Relaxed structures: Fm-3m NaBr(110) on Imma Zn2SnO4(010) [spinel (110)]

2 cells of NaBr(110) on 1 of Zn2SnO4(010), with [001] along [100]; the film is strained by +4.0% and +1.6% in the plane and −2.1% along its normal. The learned potential PET-MAD placed the film on the substrate, for up to three pairs of terminations. DFT then relaxed up to 6 Å on each side of the interface, with the rest of the substrate held and the rest of the film rigid, and the same atoms of each slab alone.

The interface (18 Br, 18 Na, 64 O, 16 Sn and 32 Zn atoms), relaxed in r2SCAN+rVV10:
148
Lattice="5.9844 0 0 0 8.6596 0 0 0 56" pbc="T T F"
O 1.538 4.571 7.054
O 4.448 4.571 7.052
O 1.453 8.418 7.052
O 4.529 8.416 7.053
Zn 1.496 6.496 7.291
Zn 4.489 6.494 7.289
Zn 2.992 0.754 7.483
Zn 0.001 3.574 7.484
Sn 0 0.033 8.444
Sn 2.994 4.294 8.444
O 5.983 2.065 8.629
O 2.991 2.263 8.63
O 2.993 6.356 8.602
O 0.001 6.633 8.603
O 1.391 0.06 10.091
O 4.593 0.06 10.09
Zn 1.496 2.165 10.144
Zn 4.488 2.165 10.144
O 1.601 4.268 10.09
O 4.385 4.269 10.091
Zn 0 5.482 10.178
Zn 2.993 7.506 10.177
Sn 0 0 11.65
O 5.983 2.042 11.57
O 2.991 2.287 11.571
Sn 2.992 4.33 11.65
O 2.992 6.368 11.755
O 0 6.622 11.755
Zn 2.992 1.222 13.209
Zn 0 3.108 13.209
O 1.593 4.335 13.209
O 4.391 4.335 13.209
Zn 1.496 6.495 13.209
Zn 4.488 6.495 13.209
O 1.399 8.654 13.209
O 4.585 8.654 13.209
O 2.992 6.368 14.662
O 0 6.622 14.662
Sn 0 0 14.768
Sn 2.992 4.33 14.768
O 0 2.038 14.873
O 2.992 2.292 14.873
O 1.399 0.006 16.327
O 4.585 0.006 16.327
Zn 1.496 2.165 16.327
Zn 4.488 2.165 16.327
O 1.593 4.324 16.327
O 4.391 4.324 16.327
Zn 0 5.552 16.327
Zn 2.992 7.438 16.327
O 0 2.038 17.78
O 2.992 2.292 17.78
Sn 0 0 17.886
Sn 2.992 4.33 17.886
O 2.992 6.368 17.991
O 0 6.622 17.991
Zn 2.992 1.222 19.445
Zn 0 3.108 19.445
O 1.593 4.335 19.445
O 4.391 4.335 19.445
Zn 1.496 6.495 19.445
Zn 4.488 6.495 19.445
O 1.399 8.654 19.445
O 4.585 8.654 19.445
O 2.992 6.368 20.898
O 0 6.622 20.898
Sn 0 0 21.004
Sn 2.992 4.33 21.004
O 0 2.038 21.109
O 2.992 2.292 21.109
O 1.399 0.006 22.563
O 4.585 0.006 22.563
Zn 1.496 2.165 22.563
Zn 4.488 2.165 22.563
O 1.593 4.324 22.563
O 4.391 4.324 22.563
Zn 0 5.552 22.563
Zn 2.992 7.438 22.563
O 0 2.038 24.016
O 2.992 2.292 24.016
Sn 0 0 24.122
Sn 2.992 4.33 24.122
O 2.992 6.368 24.227
O 0 6.622 24.227
O 1.401 0.012 25.671
O 4.589 0.018 25.678
Zn 2.994 1.236 25.692
Zn 5.981 3.094 25.693
O 1.589 4.32 25.669
O 4.389 4.318 25.677
Zn 1.497 6.495 25.678
Zn 4.484 6.5 25.67
O 2.993 6.328 27.108
O 5.981 6.664 27.087
Sn 0.012 0.043 27.22
Sn 2.981 4.285 27.217
O 5.981 2.066 27.403
O 2.983 2.265 27.39
O 1.525 0.011 28.73
O 1.459 4.358 28.712
Zn 5.845 5.589 28.715
O 4.314 4.349 28.805
Zn 3.102 7.393 28.761
O 4.66 8.604 28.802
Zn 1.46 2.182 28.892
Zn 4.459 2.163 28.908
O 2.929 2.581 30.295
Sn 2.731 4.558 30.269
Sn 0.231 8.459 30.275
O 5.874 1.749 30.358
O 0.118 6.538 30.404
O 3.18 6.423 30.471
Na 4.16 1.824 31.994
Na 4.784 6.126 32.132
Br 1.595 0.069 32.599
Br 1.52 4.467 32.664
Na 1.477 2.344 34.695
Br 4.497 2.449 34.68
Na 1.588 6.71 34.734
Br 4.559 6.797 34.773
Br 1.539 0.252 36.713
Na 4.53 0.299 36.695
Br 1.527 4.56 36.703
Na 4.52 4.593 36.685
Na 1.533 2.425 38.759
Br 4.525 2.425 38.759
Na 1.533 6.754 38.759
Br 4.525 6.754 38.759
Br 1.533 0.26 40.797
Na 4.525 0.26 40.797
Br 1.533 4.59 40.797
Na 4.525 4.59 40.797
Na 1.533 2.425 42.835
Br 4.525 2.425 42.835
Na 1.533 6.754 42.835
Br 4.525 6.754 42.835
Na 4.522 0.261 44.845
Na 4.522 4.591 44.845
Br 1.534 0.258 44.886
Br 1.534 4.588 44.886
Br 4.528 2.427 46.89
Br 4.528 6.756 46.89
Na 1.541 2.427 47.015
Na 1.541 6.757 47.015
Na 4.53 0.262 48.745
Na 4.53 4.592 48.745
Br 1.538 0.259 48.967
Br 1.538 4.589 48.967

The strained slab of Fm-3m NaBr(110) alone (18 Br and 18 Na atoms), relaxed in r2SCAN+rVV10:
36
Lattice="5.9844 0 0 0 8.6596 0 0 0 30.24" pbc="T T F"
Br 1.536 0.278 6.944
Br 1.544 4.607 6.945
Na 4.52 0.27 7.153
Na 4.534 4.604 7.17
Na 1.539 2.439 8.894
Na 1.532 6.768 8.896
Br 4.524 2.44 9.027
Br 4.527 6.771 9.025
Br 1.537 0.277 11.039
Br 1.531 4.605 11.041
Na 4.522 0.27 11.076
Na 4.52 4.603 11.081
Na 1.533 2.439 13.088
Br 4.526 2.439 13.088
Na 1.533 6.769 13.088
Br 4.526 6.769 13.088
Br 1.533 0.274 15.126
Na 4.526 0.274 15.126
Br 1.533 4.604 15.126
Na 4.526 4.604 15.126
Na 1.533 2.439 17.165
Br 4.526 2.439 17.165
Na 1.533 6.769 17.165
Br 4.526 6.769 17.165
Br 1.534 0.272 19.216
Na 4.523 0.276 19.174
Br 1.534 4.602 19.216
Na 4.523 4.606 19.174
Br 4.529 2.441 21.22
Br 4.529 6.771 21.22
Na 1.542 2.442 21.344
Na 1.542 6.771 21.344
Na 4.53 0.277 23.074
Na 4.53 4.606 23.074
Br 1.539 0.274 23.297
Br 1.539 4.604 23.297

The interface (18 Br, 18 Na, 64 O, 16 Sn and 32 Zn atoms), relaxed in r2SCAN+rVV10:
148
Lattice="5.9844 0 0 0 8.6596 0 0 0 56" pbc="T T F"
O 0.005 2.157 7
O 2.995 2.173 6.996
O 2.994 6.004 7.09
O 0.005 6.984 7.093
Sn 0.003 0.271 7.237
Sn 2.993 4.059 7.236
Zn 1.502 6.497 8.476
Zn 4.493 6.492 8.474
O 1.439 0.024 8.714
O 4.549 0.022 8.711
Zn 2.995 1.258 8.729
Zn 0.001 3.07 8.732
O 1.557 4.306 8.711
O 4.429 4.306 8.712
O 2.991 6.412 10.028
O 5.983 6.577 10.028
Sn 2.993 4.396 10.252
Sn 0 8.593 10.252
O 0 1.984 10.367
O 2.993 2.345 10.364
Zn 1.499 2.163 11.782
Zn 4.491 2.166 11.783
O 1.59 4.351 11.793
O 4.395 4.352 11.793
Zn 0.001 5.582 11.752
Zn 2.993 7.408 11.752
O 1.402 8.638 11.792
O 4.583 8.639 11.792
O 0 2.038 13.235
O 2.992 2.292 13.235
Sn 0 0 13.34
Sn 2.992 4.33 13.34
O 2.992 6.368 13.446
O 0 6.622 13.446
Zn 2.992 1.222 14.899
Zn 0 3.108 14.899
O 1.593 4.335 14.899
O 4.391 4.335 14.899
Zn 1.496 6.495 14.899
Zn 4.488 6.495 14.899
O 1.399 8.654 14.899
O 4.585 8.654 14.899
O 2.992 6.368 16.353
O 0 6.622 16.353
Sn 0 0 16.459
Sn 2.992 4.33 16.459
O 0 2.038 16.564
O 2.992 2.292 16.564
O 1.399 0.006 18.017
O 4.585 0.006 18.017
Zn 1.496 2.165 18.017
Zn 4.488 2.165 18.017
O 1.593 4.324 18.017
O 4.391 4.324 18.017
Zn 0 5.552 18.017
Zn 2.992 7.438 18.017
O 0 2.038 19.471
O 2.992 2.292 19.471
Sn 0 0 19.576
Sn 2.992 4.33 19.576
O 2.992 6.368 19.682
O 0 6.622 19.682
Zn 2.992 1.222 21.135
Zn 0 3.108 21.135
O 1.593 4.335 21.135
O 4.391 4.335 21.135
Zn 1.496 6.495 21.135
Zn 4.488 6.495 21.135
O 1.399 8.654 21.135
O 4.585 8.654 21.135
O 2.992 6.368 22.589
O 0 6.622 22.589
Sn 0 0 22.694
Sn 2.992 4.33 22.694
O 0 2.038 22.8
O 2.992 2.292 22.8
O 1.399 0.006 24.253
O 4.585 0.006 24.253
Zn 1.496 2.165 24.253
Zn 4.488 2.165 24.253
O 1.593 4.324 24.253
O 4.391 4.324 24.253
Zn 0 5.552 24.253
Zn 2.992 7.438 24.253
O 0 2.036 25.691
O 2.992 2.298 25.69
Sn 0 0.009 25.837
Sn 2.992 4.335 25.809
O 2.992 6.369 25.891
O 0 6.627 25.9
Zn 2.993 1.202 27.305
Zn 0 3.162 27.297
Zn 1.47 6.48 27.318
Zn 4.514 6.48 27.318
O 1.599 4.361 27.355
O 4.385 4.361 27.355
O 1.393 8.625 27.4
O 4.592 8.624 27.399
O 2.991 6.366 28.731
O 0 2.044 28.904
O 2.993 2.293 28.944
O 0 6.623 28.853
Sn 2.992 4.343 28.965
Sn -0.001 8.641 29.059
Zn 2.991 7.96 29.678
Zn 1.43 2.246 30.264
Zn 4.556 2.248 30.265
Zn 0 5.309 30.307
O 1.519 0.237 30.399
O 4.464 0.235 30.398
O 1.587 4.201 30.417
O 4.395 4.205 30.419
Na 2.986 4.94 32.174
Na 3.004 0.499 32.302
Br 5.977 2.054 32.603
Br 0.015 6.297 32.6
Br 2.994 3.86 34.725
Na 0.003 4.049 34.711
Na 0.005 8.329 34.732
Br 2.997 8.181 34.811
Na 2.997 1.748 36.744
Br 0.004 1.79 36.729
Br 0.004 6.116 36.747
Na 2.996 6.031 36.75
Na 0.004 3.924 38.797
Br 2.997 3.924 38.797
Na 0.004 8.254 38.797
Br 2.997 8.254 38.797
Br 0.004 1.759 40.836
Na 2.997 1.759 40.836
Br 0.004 6.089 40.836
Na 2.997 6.089 40.836
Na 0.004 3.924 42.874
Br 2.997 3.924 42.874
Na 0.004 8.254 42.874
Br 2.997 8.254 42.874
Br 0.006 1.757 44.925
Na 2.994 1.761 44.884
Br 0.006 6.087 44.925
Na 2.994 6.091 44.884
Br 3 3.926 46.929
Br 3 8.256 46.929
Na 0.013 3.926 47.053
Na 0.013 8.256 47.053
Na 3.002 1.761 48.783
Na 3.002 6.091 48.783
Br 0.01 1.759 49.006
Br 0.01 6.088 49.006
